Relaxed point defects in ZnGaAlO4 (Imma)

Each is one defect in a periodic cell, named by the atoms that it adds and removes. Nearby atoms may have rearranged, and its site needn't be the most stable one. Unless it was free, the lattice is the bulk crystal's, which may come from another functional.

Be in place of one Ga atom (Al12BeGa11O48Zn12, charge -1), relaxed in r2SCAN:
84
Lattice="5.7602 0 -8.2198 5.7602 0 8.2198 2.8801 -8.7524 4.1099" pbc="T T T"
Be 5.764 -0.025 -8.197
Zn 5.758 -1.431 -5.176
O 7.322 -4.397 -4.258
O 4.205 -1.463 -3.963
O 7.312 -1.469 -3.964
Zn 5.767 -4.386 -3.075
O 8.639 -8.603 -2.185
Al 7.222 -7.352 -2.11
O 8.638 -6.034 -2.135
O 8.648 -2.728 -2.11
Al 4.313 -1.456 -2.057
Al 7.205 -1.46 -2.059
O 2.892 -0.168 -2.127
O 8.625 -0.174 -2.129
O 5.766 -6.031 -2.001
O 5.759 -2.738 -1.988
Al 10.105 -1.401 -2.008
O 5.759 -0.186 -1.988
Zn 8.645 -4.396 -1.058
O 7.091 -7.306 -0.166
O 10.186 -7.3 -0.165
O 4.433 -1.459 -0.148
O 7.085 -1.46 -0.148
O 1.278 -1.375 -0.124
O 10.241 -1.38 -0.127
Ga 5.769 -5.843 -0.015
Ga 11.507 -5.824 -0.017
Ga 5.76 -2.917 -0.002
Ga 11.52 -2.841 0.025
Ga 5.758 0.001 -0.002
O 4.44 -4.376 0.141
O 7.087 -4.379 0.143
O 10.193 -4.356 0.149
Zn 8.638 -7.297 1.031
Zn 2.838 -1.45 1.014
Zn 8.685 -1.455 1.007
O 5.763 -5.657 1.981
O 11.514 -5.658 1.983
O 5.759 -3.101 1.986
O 11.518 -3.107 2.004
O 8.639 -5.652 2.12
O 2.879 -5.646 2.102
Al 4.316 -4.381 2.053
Al 7.199 -4.376 2.053
Al 10.081 -4.371 2.055
O 2.882 -3.094 2.123
O 8.635 -3.095 2.125
Zn 5.713 -7.297 3.099
Zn 11.561 -7.301 3.095
Zn 5.758 -1.455 3.075
O 4.204 -4.395 3.958
O 7.31 -4.374 3.963
O 9.958 -4.376 3.967
Ga 2.878 -5.917 4.08
Ga 8.638 -5.836 4.108
Ga 2.89 -2.93 4.124
Ga 8.628 -2.91 4.122
Ga 2.878 0 4.107
Ga 8.638 0 4.108
O 4.164 -7.365 4.239
O 13.112 -7.366 4.237
O 7.313 -7.292 4.255
O 9.964 -7.294 4.255
O 4.209 -1.454 4.269
O 7.308 -1.449 4.27
Zn 5.752 -4.355 5.163
O 8.638 -8.566 6.095
Al 4.295 -7.346 6.114
O 8.638 -6.013 6.095
O 8.629 -2.719 6.11
O 5.772 -8.577 6.235
O 11.505 -8.583 6.233
Al 7.192 -7.291 6.166
Al 10.083 -7.296 6.164
O 5.752 -6.021 6.219
O 5.76 -2.72 6.245
Al 7.173 -1.396 6.214
O 5.759 -0.156 6.274
Zn 8.632 -4.367 7.183
O 7.084 -7.283 8.071
O 10.193 -7.29 8.069
O 7.075 -4.354 8.366
Zn 8.64 -7.322 9.283
Al 7.199 -4.377 10.274

Be in place of one Ga atom (Al12BeGa11O48Zn12, charge +1), loosely relaxed in r2SCAN:
84
Lattice="5.7602 0 -8.2198 5.7602 0 8.2198 2.8801 -8.7524 4.1099" pbc="T T T"
Zn 5.75 -1.446 -5.153
O 7.354 -4.451 -4.238
O 7.315 -1.494 -3.979
O 4.196 -1.467 -3.95
Zn 5.769 -4.403 -3.064
O 8.677 -8.604 -2.156
O 8.569 -6.079 -2.229
O 8.597 -0.156 -2.2
Al 10.058 -7.342 -2.083
O 8.686 -2.688 -2.081
Al 7.196 -1.462 -2.071
O 2.881 -0.179 -2.098
Al 7.209 -7.446 -2.021
O 5.805 -6.093 -2.049
O 5.765 -2.751 -1.994
Al 4.313 -1.467 -2.049
O 5.755 -0.193 -1.989
Zn 8.654 -4.395 -1.08
O 10.173 -7.273 -0.175
O 7.088 -1.458 -0.163
O 7.095 -7.327 -0.14
O 4.431 -1.474 -0.146
O 1.239 -1.382 -0.086
O 10.079 -0.741 -0.054
Ga 5.792 -5.851 -0.026
Ga 5.777 -2.926 -0.016
Ga 5.74 -0.003 -0.006
O 4.465 -4.39 0.134
O 7.112 -4.394 0.125
O 10.223 -4.314 0.132
Be 0.281 -0.015 0.064
Zn 8.641 -7.303 1.049
Zn 2.876 -1.469 1.037
Zn 8.549 -1.454 1.102
O 5.776 -5.65 1.981
O 11.529 -5.653 1.984
Al 4.355 -4.363 2.031
Al 7.212 -4.381 2.048
O 5.786 -3.095 1.968
O 11.542 -3.102 1.976
O 8.659 -5.645 2.118
Al 1.472 -4.412 2.08
Al 10.087 -4.36 2.056
O 2.892 -3.116 2.13
O 8.656 -3.093 2.116
O 2.909 -5.674 2.152
Zn 11.411 -7.306 2.986
Zn 5.744 -7.283 3.074
Zn 5.765 -1.452 3.061
O 7.318 -4.362 3.97
O 9.973 -4.371 3.963
O 4.268 -4.337 3.966
Ga 3.045 -5.795 4.092
Ga 8.639 -5.832 4.108
Ga 2.902 -2.908 4.126
Ga 8.637 -2.913 4.134
Ga 2.854 0.001 4.062
O 12.919 -7.953 4.18
O 4.12 -7.382 4.215
O 4.21 -1.438 4.24
Ga 8.609 -0.008 4.154
O 7.304 -7.285 4.25
O 9.956 -7.302 4.253
O 7.29 -1.475 4.289
Zn 5.795 -4.31 5.198
O 8.632 -8.57 6.087
O 8.644 -6.02 6.086
O 8.601 -2.723 6.134
Al 4.341 -1.302 6.12
O 5.759 -8.565 6.209
Al 7.196 -7.286 6.152
Al 10.077 -7.308 6.168
O 5.727 -6.005 6.207
Al 7.177 -1.391 6.202
O 5.793 -0.151 6.242
O 11.476 -8.615 6.304
O 5.683 -2.661 6.36
Zn 8.692 -4.392 7.16
O 7.074 -7.287 8.056
O 10.198 -7.272 8.074
Ga 5.755 -5.843 8.198
Ga 5.924 -2.972 8.251
O 7.146 -4.42 8.379
Zn 8.641 -7.311 9.256

Be in place of one Ga atom (Al12BeGa11O48Zn12, charge +3), loosely relaxed in r2SCAN:
84
Lattice="5.7602 0 -8.2198 5.7602 0 8.2198 2.8801 -8.7524 4.1099" pbc="T T T"
Zn 5.705 -1.476 -5.119
O 7.322 -4.487 -4.261
Ga 8.588 -2.979 -4.154
Ga 8.585 -0.027 -4.176
O 7.292 -1.508 -3.985
Ga 2.848 -0.013 -4.042
O 4.151 -1.473 -3.932
Zn 5.758 -4.42 -3.069
O 8.656 -8.608 -2.179
O 8.595 -6.081 -2.18
O 8.621 -0.25 -2.169
O 8.646 -2.762 -2.136
Al 7.164 -1.502 -2.081
O 2.836 -0.196 -2.062
Al 10.1 -7.25 -2.026
O 5.82 -6.091 -2.02
O 5.747 -2.769 -1.993
Al 4.313 -1.479 -2.031
O 5.753 -0.208 -1.985
Al 7.235 -7.371 -1.937
Zn 8.629 -4.415 -1.055
O 7.098 -1.483 -0.175
O 7.087 -7.342 -0.101
O 10.167 -7.289 -0.144
O 4.44 -1.485 -0.137
O 1.245 -1.402 -0.07
Ga 5.783 -5.854 0.003
Ga 11.509 -5.847 -0.009
Ga 5.76 -2.959 -0.019
Ga 5.739 -0.009 -0.009
O 4.454 -4.414 0.144
O 7.102 -4.405 0.143
O 10.204 -4.307 0.127
Be 0.623 -0.041 0.453
Zn 8.627 -7.302 1.086
Zn 2.94 -1.496 1.08
Zn 8.319 -1.482 1.254
O 5.768 -5.67 1.994
O 11.502 -5.648 1.954
Al 4.346 -4.386 2.047
O 5.781 -3.113 1.97
O 11.522 -3.094 1.97
O 2.916 -5.678 2.135
O 8.65 -5.648 2.132
Al 7.195 -4.408 2.063
Al 10.071 -4.364 2.062
O 2.869 -3.143 2.11
O 8.631 -3.102 2.154
Zn 11.301 -7.318 2.886
Zn 5.772 -1.478 3.032
Zn 5.776 -7.28 3.09
O 13.635 -8.729 3.605
O 13.046 -7.457 3.917
O 4.224 -4.383 3.972
O 7.304 -4.369 3.988
O 9.961 -4.373 3.972
Ga 2.98 -5.877 4.083
Ga 8.641 -5.836 4.12
O 4.174 -1.491 4.143
O 9.965 -7.316 4.244
Ga 8.616 -2.939 4.166
O 4.213 -7.383 4.296
O 7.32 -7.295 4.266
O 7.231 -1.438 4.358
Zn 5.764 -4.354 5.166
Al 4.236 -1.512 5.923
O 8.669 -8.593 6.082
Al 10.1 -7.305 6.144
O 8.661 -6.044 6.099
O 5.741 -8.567 6.209
O 11.558 -8.605 6.24
Al 7.211 -7.304 6.155
O 5.752 -5.992 6.243
O 8.598 -2.747 6.153
Al 7.234 -1.474 6.256
O 5.541 -0.088 6.271
O 5.66 -2.617 6.361
Zn 8.695 -4.42 7.164
O 7.056 -7.327 8.057
O 10.207 -7.314 8.061
Ga 5.904 -3.014 8.259
O 7.137 -4.432 8.369
Zn 8.63 -7.151 9.135
Al 7.215 -4.433 10.288

Be in place of one Ga atom (Al12BeGa11O48Zn12, atomic moments summing to 0.9 μB), loosely relaxed in r2SCAN:
84
Lattice="5.7602 0 -8.2198 5.7602 0 8.2198 2.8801 -8.7524 4.1099" pbc="T T T"
Be 5.855 -0.107 -7.937
Zn 5.762 -1.455 -5.145
O 7.324 -4.397 -4.261
Ga 2.886 0 -4.111
O 4.206 -1.463 -3.959
O 7.321 -1.474 -3.963
Zn 5.768 -4.388 -3.073
O 8.645 -8.618 -2.169
Al 7.213 -7.336 -2.093
O 8.644 -6.045 -2.129
O 8.653 -2.734 -2.104
Al 4.323 -1.457 -2.054
Al 7.207 -1.46 -2.057
O 2.887 -0.174 -2.125
O 8.638 -0.176 -2.132
O 5.764 -6.031 -1.996
O 5.767 -2.74 -1.989
Al 10.087 -1.428 -2.021
O 5.766 -0.185 -1.988
Zn 8.644 -4.402 -1.053
O 7.096 -7.308 -0.165
O 10.19 -7.298 -0.162
O 4.438 -1.461 -0.148
O 7.097 -1.46 -0.149
O 1.269 -1.343 -0.128
O 10.291 -1.321 -0.134
Ga 5.776 -5.84 -0.006
Ga 5.766 -2.921 -0.004
Ga 11.525 -2.858 0.018
O 4.442 -4.381 0.142
O 7.092 -4.382 0.145
O 10.195 -4.347 0.143
Zn 8.642 -7.294 1.039
Zn 2.856 -1.456 1.015
Zn 8.694 -1.446 0.997
O 5.763 -5.663 1.988
O 11.519 -5.655 1.977
O 5.764 -3.105 1.983
O 11.522 -3.098 1.996
O 2.883 -5.651 2.101
O 8.643 -5.647 2.12
Al 1.438 -4.372 2.053
Al 4.325 -4.379 2.051
Al 7.205 -4.375 2.052
Al 10.084 -4.372 2.052
O 2.886 -3.096 2.121
O 8.646 -3.084 2.115
Zn 5.708 -7.303 3.106
Zn 11.549 -7.299 3.088
Zn 5.76 -1.462 3.063
O 4.205 -4.408 3.959
O 7.316 -4.366 3.961
O 9.964 -4.373 3.963
Ga 8.641 -8.751 4.107
Ga 2.872 -5.921 4.085
Ga 8.638 -5.836 4.104
Ga 2.889 -2.94 4.124
Ga 8.641 -2.916 4.117
Ga 2.879 -0.001 4.103
O 4.135 -7.406 4.244
O 7.309 -7.292 4.251
O 9.964 -7.294 4.25
O 13.079 -7.329 4.25
O 4.213 -1.46 4.259
O 7.311 -1.451 4.262
Zn 5.758 -4.357 5.156
O 8.641 -8.569 6.094
Al 4.312 -7.327 6.133
O 8.64 -6.015 6.091
O 8.638 -2.725 6.111
O 5.765 -0.202 6.082
O 5.77 -8.577 6.233
O 11.515 -8.582 6.232
Al 7.198 -7.292 6.158
Al 10.082 -7.296 6.156
O 5.753 -6.019 6.214
Al 7.206 -1.432 6.204
O 5.765 -2.719 6.253
Zn 8.64 -4.375 7.181
O 7.084 -7.28 8.067
O 10.199 -7.29 8.069
Ga 5.75 -5.819 8.204
O 7.082 -4.351 8.364
Zn 8.641 -7.273 9.253

Be in place of one Ga atom (Al12BeGa11O48Zn12, charge +2, atomic moments summing to 0.9 μB), loosely relaxed in r2SCAN:
84
Lattice="5.7602 0 -8.2198 5.7602 0 8.2198 2.8801 -8.7524 4.1099" pbc="T T T"
Zn 5.725 -1.477 -5.124
O 7.322 -4.477 -4.255
Ga 8.617 -2.974 -4.13
Ga 2.855 -0.011 -4.063
O 7.303 -1.512 -3.981
O 4.174 -1.476 -3.94
Zn 5.756 -4.41 -3.068
O 8.599 -6.06 -2.175
O 8.632 -0.206 -2.192
O 8.688 -8.592 -2.114
O 8.679 -2.72 -2.114
Al 7.19 -1.486 -2.081
O 2.854 -0.194 -2.087
Al 7.224 -7.367 -1.985
Al 10.084 -7.272 -2.037
O 5.797 -6.075 -2.018
O 5.756 -2.761 -1.989
Al 4.307 -1.475 -2.04
O 5.759 -0.206 -1.987
Zn 8.637 -4.394 -1.062
O 7.097 -1.471 -0.175
O 10.517 -0.083 -0.231
O 7.087 -7.33 -0.123
O 10.176 -7.284 -0.148
O 4.433 -1.482 -0.141
O 1.217 -1.397 -0.075
Ga 5.771 -5.858 -0.007
Ga 5.757 -2.952 -0.017
Ga 5.731 -0.002 -0.013
O 4.446 -4.409 0.143
O 7.096 -4.403 0.136
O 10.209 -4.318 0.129
Be 0.488 -0.061 0.42
Zn 8.632 -7.306 1.064
Zn 2.905 -1.496 1.063
Zn 8.377 -1.468 1.214
O 5.761 -5.675 1.988
O 11.506 -5.65 1.963
Al 4.335 -4.398 2.045
O 5.774 -3.119 1.967
O 11.523 -3.097 1.964
O 2.89 -5.703 2.137
O 8.648 -5.651 2.121
Al 7.194 -4.407 2.054
Al 10.073 -4.367 2.053
O 2.868 -3.149 2.112
O 8.639 -3.104 2.127
Zn 11.345 -7.311 2.928
Zn 5.771 -1.475 3.03
Zn 5.733 -7.296 3.091
O 4.221 -4.401 3.965
O 7.304 -4.372 3.973
O 9.961 -4.374 3.964
Ga 2.834 -0.023 4.039
Ga 2.957 -5.891 4.086
Ga 8.631 -5.838 4.108
O 4.171 -1.498 4.136
O 12.931 -7.492 4.176
O 9.951 -7.311 4.244
Ga 8.624 -2.935 4.151
O 4.152 -7.408 4.273
O 7.3 -7.293 4.253
O 7.283 -1.475 4.283
Zn 5.76 -4.35 5.166
Al 4.31 -1.419 5.944
O 5.728 -0.224 6.01
O 8.653 -8.587 6.078
Al 7.202 -7.3 6.15
O 8.647 -6.034 6.085
O 8.589 -2.734 6.143
O 5.745 -8.57 6.202
Al 10.085 -7.3 6.151
O 5.742 -6.003 6.226
Al 7.186 -1.428 6.212
O 11.534 -8.604 6.255
O 5.667 -2.673 6.351
Zn 8.687 -4.411 7.158
O 7.06 -7.316 8.045
O 10.198 -7.305 8.057
Ga 5.755 -5.854 8.207
Ga 5.907 -3.013 8.238
O 7.136 -4.435 8.37
Zn 8.626 -7.26 9.198
Al 7.215 -4.431 10.288

Cu in place of one Ga atom (Al12CuGa11O48Zn12, charge -2), relaxed in r2SCAN:
84
Lattice="5.7602 0 -8.2198 5.7602 0 8.2198 2.8801 -8.7524 4.1099" pbc="T T T"
Zn 5.761 -1.419 -5.196
O 7.31 -4.342 -4.277
Ga 8.642 -5.859 -4.104
O 4.217 -1.452 -3.974
O 7.302 -1.444 -3.972
Zn 5.776 -4.388 -3.081
O 8.609 -2.737 -2.164
Al 7.226 -7.278 -2.06
Al 10.057 -7.286 -2.065
O 8.641 -5.957 -2.085
Al 4.317 -1.458 -2.071
Al 7.207 -1.453 -2.07
O 2.887 -0.18 -2.135
O 8.635 -0.174 -2.131
O 5.728 -5.985 -1.952
O 5.762 -2.731 -1.994
O 5.76 -0.177 -1.996
O 8.638 -8.47 -1.941
Zn 8.659 -4.33 -1.028
O 1.418 -1.621 -0.226
O 10.101 -1.62 -0.223
O 4.442 -1.448 -0.16
O 7.081 -1.447 -0.155
O 7.054 -7.264 -0.118
O 10.223 -7.273 -0.12
Ga 5.76 -8.747 -0.006
Ga 5.749 -5.824 0.005
Ga 5.759 -2.904 -0.003
O 4.43 -4.357 0.15
O 7.082 -4.354 0.151
O 10.204 -4.395 0.157
Zn 8.64 -7.295 1.01
Zn 2.845 -1.436 1.01
Zn 8.675 -1.438 1.019
O 5.758 -5.636 1.983
O 11.523 -5.65 1.995
Al 1.441 -4.37 2.049
Al 7.201 -4.369 2.05
Al 10.09 -4.375 2.041
O 5.762 -3.084 1.984
O 11.519 -3.094 1.986
O 8.639 -5.653 2.115
O 2.883 -5.645 2.112
Al 4.311 -4.363 2.058
O 2.878 -3.088 2.104
O 8.644 -3.101 2.117
Zn 5.725 -7.3 3.083
Zn 11.553 -7.301 3.09
Zn 5.759 -1.442 3.087
O 7.318 -4.383 3.949
O 9.971 -4.383 3.949
O 4.199 -4.343 3.942
Ga 8.641 -8.746 4.103
Cu 14.371 -8.745 4.093
Ga 8.64 -5.835 4.102
Ga 2.866 -2.91 4.092
Ga 8.653 -2.914 4.095
O 4.177 -1.465 4.219
O 7.344 -1.474 4.218
O 7.321 -7.292 4.254
O 9.958 -7.29 4.259
O 4.295 -7.124 4.319
O 12.98 -7.109 4.328
Zn 5.742 -4.411 5.129
O 5.763 -0.27 6.037
O 8.641 -8.56 6.093
O 8.639 -6.008 6.091
O 8.675 -2.755 6.052
O 5.766 -8.564 6.23
O 11.515 -8.558 6.234
Al 7.194 -7.286 6.168
Al 10.084 -7.28 6.17
O 5.761 -2.779 6.182
Al 4.342 -1.457 6.161
Al 7.178 -1.46 6.162
O 5.791 -6.004 6.261
Zn 8.625 -4.354 7.181
O 7.097 -7.297 8.07
O 10.185 -7.286 8.072
Ga 5.758 -8.746 8.213
Ga 5.773 -5.83 8.225
Ga 5.762 -2.878 8.204
O 7.09 -4.398 8.375
Zn 8.64 -7.32 9.291

Cu in place of one Ga atom (Al12CuGa11O48Zn12, charge +2), relaxed in r2SCAN:
84
Lattice="5.7602 0 -8.2198 5.7602 0 8.2198 2.8801 -8.7524 4.1099" pbc="T T T"
Zn 5.756 -1.487 -5.144
O 7.31 -4.381 -4.256
O 4.201 -1.452 -3.972
O 7.318 -1.458 -3.976
Zn 5.751 -4.355 -3.068
O 8.642 -8.591 -2.184
O 8.641 -6.04 -2.155
Al 7.184 -7.285 -2.052
O 8.65 -2.73 -2.111
Al 7.194 -1.451 -2.057
Al 10.065 -1.459 -2.069
Al 4.325 -1.446 -2.056
O 2.876 -0.175 -2.129
O 8.642 -0.18 -2.13
O 5.771 -6.02 -2.016
O 5.76 -2.723 -1.988
O 5.761 -0.175 -1.99
Zn 8.629 -4.393 -1.05
O 7.103 -7.301 -0.167
O 10.179 -7.297 -0.165
O 7.094 -1.454 -0.151
O 4.426 -1.452 -0.149
O 1.304 -1.4 -0.137
O 10.224 -1.398 -0.132
Ga 5.76 -8.746 -0.006
Ga 5.762 -5.829 -0.007
Ga 5.76 -2.917 -0.006
O 4.434 -4.378 0.137
O 7.084 -4.382 0.14
O 10.19 -4.362 0.138
Zn 8.623 -1.44 1.049
Zn 8.641 -7.28 1.053
Zn 2.9 -1.442 1.054
O 5.753 -5.658 1.984
O 11.524 -5.651 1.977
Al 1.44 -4.368 2.05
Al 4.326 -4.367 2.041
Al 7.2 -4.369 2.05
O 5.759 -3.099 1.978
O 11.522 -3.094 1.972
O 2.878 -5.643 2.126
O 8.641 -5.638 2.121
Al 10.075 -4.37 2.057
O 2.877 -3.086 2.122
O 8.647 -3.079 2.113
Zn 5.777 -7.296 3.046
Zn 11.499 -7.296 3.044
Zn 5.759 -1.457 3.047
O 4.212 -4.377 3.96
O 7.315 -4.356 3.959
O 9.965 -4.362 3.96
Cu 2.88 -8.744 4.103
Ga 8.64 -8.745 4.103
Ga 2.878 -5.803 4.101
Ga 8.638 -5.824 4.104
Ga 2.884 -2.911 4.109
Ga 8.638 -2.911 4.104
O 4.177 -7.339 4.23
O 7.304 -7.285 4.249
O 9.974 -7.286 4.248
O 13.096 -7.337 4.235
O 4.22 -1.442 4.264
O 7.298 -1.438 4.265
Zn 5.771 -4.35 5.151
O 8.64 -8.564 6.088
O 8.64 -6.015 6.087
O 8.629 -2.718 6.113
O 5.758 -8.559 6.228
O 11.523 -8.563 6.227
Al 4.336 -7.28 6.168
Al 7.207 -7.289 6.155
Al 10.075 -7.292 6.155
O 5.751 -6.011 6.21
Al 7.215 -1.454 6.15
O 5.76 -2.701 6.253
O 5.759 -0.148 6.281
Zn 8.646 -4.382 7.166
O 7.081 -7.284 8.073
O 10.198 -7.286 8.071
Ga 5.758 -8.747 8.214
Ga 5.756 -5.83 8.211
Ga 5.761 -2.933 8.216
O 7.089 -4.357 8.355
Zn 8.64 -7.251 9.243

Cu in place of one Ga atom (Al12CuGa11O48Zn12, charge -1, atomic moments summing to 1 μB), relaxed in r2SCAN:
84
Lattice="5.7602 0 -8.2198 5.7602 0 8.2198 2.8801 -8.7524 4.1099" pbc="T T T"
Zn 5.759 -1.435 -5.161
O 7.312 -4.367 -4.265
Ga 8.638 -5.853 -4.108
Ga 8.634 -2.917 -4.116
O 4.209 -1.457 -3.96
O 7.311 -1.458 -3.959
Zn 5.766 -4.375 -3.072
O 8.641 -5.979 -2.114
O 8.639 -2.726 -2.132
Al 4.315 -1.454 -2.063
Al 7.21 -1.451 -2.061
O 2.88 -0.176 -2.136
O 8.642 -0.169 -2.133
Al 7.222 -7.296 -2.044
Al 10.055 -7.3 -2.043
O 5.753 -6.003 -1.982
O 5.763 -2.731 -1.987
O 5.762 -0.179 -1.989
O 8.637 -8.493 -1.935
Zn 8.645 -4.354 -1.039
O 1.347 -1.488 -0.195
O 4.436 -1.452 -0.154
O 7.088 -1.451 -0.151
O 10.189 -1.465 -0.187
O 7.06 -7.268 -0.119
O 10.217 -7.268 -0.119
Ga 5.753 -5.828 -0.002
Ga 5.759 -2.909 -0.001
O 4.431 -4.367 0.145
O 7.082 -4.364 0.148
O 10.2 -4.364 0.147
Zn 8.639 -7.294 1.026
Zn 2.854 -1.445 1.016
Zn 8.672 -1.441 1.018
O 5.754 -5.645 1.988
O 11.524 -5.644 1.989
Al 1.44 -4.369 2.05
Al 7.2 -4.37 2.049
Al 10.087 -4.367 2.045
O 5.758 -3.092 1.982
O 11.523 -3.087 1.983
O 2.877 -5.649 2.115
O 8.642 -5.646 2.116
Al 4.314 -4.371 2.054
O 2.876 -3.093 2.109
O 8.647 -3.093 2.11
Zn 5.732 -7.298 3.079
Zn 11.546 -7.292 3.083
Zn 5.758 -1.444 3.073
O 4.201 -4.374 3.951
O 7.317 -4.375 3.951
O 9.969 -4.373 3.954
Cu 2.882 -8.744 4.104
Ga 8.641 -8.747 4.104
Ga 8.639 -5.832 4.1
Ga 8.647 -2.912 4.099
O 7.313 -7.29 4.249
O 4.182 -1.471 4.217
O 7.338 -1.472 4.216
O 4.213 -7.271 4.284
O 9.964 -7.287 4.252
O 13.054 -7.249 4.292
Zn 5.755 -4.385 5.14
O 5.763 -0.245 6.032
O 8.639 -8.561 6.087
O 8.638 -6.007 6.085
O 8.647 -2.737 6.08
Al 4.345 -1.438 6.141
Al 7.178 -1.443 6.141
O 5.758 -8.569 6.232
O 11.52 -8.563 6.233
Al 7.191 -7.288 6.159
Al 10.085 -7.285 6.161
O 5.762 -6.013 6.231
O 5.759 -2.759 6.212
Zn 8.633 -4.363 7.174
O 7.089 -7.283 8.057
O 10.189 -7.282 8.059
Ga 5.759 -8.746 8.214
Ga 11.519 -8.747 8.213
Ga 5.766 -5.823 8.215
Ga 5.762 -2.882 8.206
O 7.086 -4.371 8.365
Zn 8.639 -7.301 9.26

Ag in place of one Zn atom (AgAl12Ga12O48Zn11, charge -1), loosely relaxed in r2SCAN:
84
Lattice="5.7602 0 -8.2198 5.7602 0 8.2198 2.8801 -8.7524 4.1099" pbc="T T T"
Zn 5.763 -1.42 -5.129
O 7.318 -4.382 -4.267
O 7.323 -1.478 -3.957
O 4.209 -1.454 -3.947
Zn 5.771 -4.395 -3.077
O 8.642 -8.568 -2.152
O 8.642 -6.021 -2.152
Al 7.178 -7.294 -2.085
O 8.652 -2.762 -2.12
O 2.881 -0.197 -2.12
O 8.642 -0.205 -2.129
O 5.732 -6.016 -2.024
O 5.766 -2.816 -1.963
Al 4.325 -1.501 -2.033
Al 7.203 -1.51 -2.034
O 5.766 -0.375 -1.887
Zn 8.644 -4.417 -1.018
O 6.973 -7.295 -0.258
O 10.314 -7.295 -0.266
O 1.324 -1.459 -0.152
O 10.198 -1.455 -0.157
O 4.424 -1.513 -0.115
O 7.104 -1.508 -0.119
Ga 5.758 -5.845 -0.011
Ga 5.765 -2.939 0.008
Ga 5.764 -0.029 -0.001
O 4.429 -4.393 0.154
O 7.089 -4.383 0.162
O 10.204 -4.359 0.153
Zn 2.876 -1.48 1.037
Zn 8.651 -1.443 1.033
Ag 8.647 -7.294 1.147
O 5.761 -5.641 1.99
O 11.523 -5.633 1.981
O 5.752 -3.098 1.999
O 11.532 -3.075 1.99
O 2.879 -5.656 2.118
Al 4.323 -4.385 2.055
Al 7.205 -4.337 2.076
Al 10.083 -4.327 2.076
O 2.88 -3.112 2.124
O 8.646 -3.022 2.147
O 8.646 -5.463 2.224
Zn 5.808 -7.295 3.038
Zn 11.481 -7.296 3.028
Zn 5.761 -1.451 3.07
O 4.204 -4.377 3.958
O 7.304 -4.325 3.995
O 9.984 -4.33 3.992
Ga 2.88 -5.841 4.097
Ga 8.644 -5.81 4.109
Ga 2.879 -2.926 4.11
Ga 8.646 -2.9 4.119
Ga 2.883 0 4.092
O 4.217 -7.294 4.226
O 7.333 -7.296 4.248
O 9.957 -7.296 4.245
O 13.064 -7.294 4.228
O 4.206 -1.465 4.255
O 7.31 -1.444 4.264
Zn 5.757 -4.358 5.148
O 8.642 -8.577 6.084
Al 4.345 -7.295 6.129
Al 7.207 -7.295 6.146
Al 10.076 -7.296 6.149
O 8.642 -6.014 6.085
O 8.633 -2.74 6.109
O 5.793 -8.588 6.188
O 11.492 -8.574 6.196
O 5.793 -6.002 6.188
O 5.76 -2.725 6.233
Al 4.319 -1.462 6.162
Al 7.204 -1.452 6.165
O 5.76 -0.182 6.228
Zn 8.641 -4.388 7.179
O 7.118 -7.295 8.051
O 10.162 -7.295 8.054
Ga 11.518 -8.745 8.209
Ga 5.763 -5.838 8.202
Ga 5.76 -2.911 8.22
O 7.086 -4.372 8.365
Zn 8.641 -7.295 9.256
Al 7.199 -4.376 10.273
Ga 8.64 -8.748 12.317

Ag in place of one Zn atom (AgAl12Ga12O48Zn11, charge +1, atomic moments summing to 1.8 μB), relaxed in r2SCAN:
84
Lattice="5.7602 0 -8.2198 5.7602 0 8.2198 2.8801 -8.7524 4.1099" pbc="T T T"
Zn 5.76 -1.447 -5.147
O 7.315 -4.38 -4.264
O 4.206 -1.465 -3.959
O 7.316 -1.463 -3.962
Zn 5.771 -4.398 -3.076
O 8.644 -8.565 -2.133
Al 7.208 -7.298 -2.103
O 8.642 -6.023 -2.133
O 8.651 -2.752 -2.127
Al 4.3 -1.525 -2.051
Al 7.215 -1.526 -2.054
O 2.89 -0.195 -2.131
O 8.622 -0.191 -2.132
O 5.772 -6.031 -1.982
O 5.758 -2.797 -1.973
O 5.744 -0.331 -1.969
Zn 8.644 -4.388 -1.037
O 7.056 -7.311 -0.185
O 10.24 -7.279 -0.195
O 1.329 -1.452 -0.152
O 10.193 -1.451 -0.155
O 4.431 -1.472 -0.14
O 7.088 -1.469 -0.148
Ga 5.741 -5.812 -0.001
Ga 5.761 -2.928 -0.002
Ga 5.76 -0.024 0.03
O 10.201 -4.365 0.147
O 4.429 -4.376 0.152
O 7.091 -4.382 0.152
Zn 2.875 -1.469 1.041
Zn 8.648 -1.441 1.031
Ag 8.651 -7.298 1.146
O 5.78 -5.649 1.979
O 11.514 -5.64 1.979
O 5.754 -3.092 1.982
O 11.535 -3.081 1.983
O 2.883 -5.652 2.114
O 8.658 -5.51 2.143
Al 1.447 -4.371 2.053
Al 4.32 -4.379 2.056
Al 7.192 -4.319 2.057
Al 10.103 -4.31 2.058
O 2.886 -3.099 2.124
O 8.641 -3.043 2.135
Zn 5.758 -7.3 3.054
Zn 11.519 -7.29 3.051
Zn 5.758 -1.462 3.071
O 4.211 -4.381 3.958
O 7.316 -4.375 3.965
O 9.973 -4.367 3.968
Ga 2.879 -5.832 4.095
Ga 8.648 -5.817 4.14
Ga 2.883 -2.926 4.105
Ga 8.639 -2.914 4.107
Ga 2.905 -0.03 4.106
Ga 8.617 -0.037 4.104
O 4.205 -7.292 4.233
O 7.328 -7.296 4.239
O 9.958 -7.297 4.24
O 13.075 -7.293 4.233
O 4.212 -1.471 4.258
O 7.305 -1.469 4.26
Zn 5.759 -4.365 5.148
O 8.643 -8.569 6.101
Al 4.322 -7.29 6.113
O 8.646 -6.023 6.101
O 8.627 -2.75 6.093
O 5.757 -8.567 6.229
O 11.526 -8.563 6.23
Al 7.202 -7.294 6.161
Al 10.085 -7.298 6.166
O 5.764 -6.017 6.224
O 5.762 -2.735 6.232
Al 4.322 -1.462 6.163
Al 7.194 -1.459 6.164
O 5.759 -0.183 6.223
Zn 8.641 -4.38 7.183
O 7.079 -7.293 8.069
O 10.207 -7.298 8.073
Ga 5.789 -5.798 8.214
Ga 5.762 -2.905 8.214
Ga 5.76 0 8.203
O 7.095 -4.36 8.368
Zn 8.642 -7.293 9.26
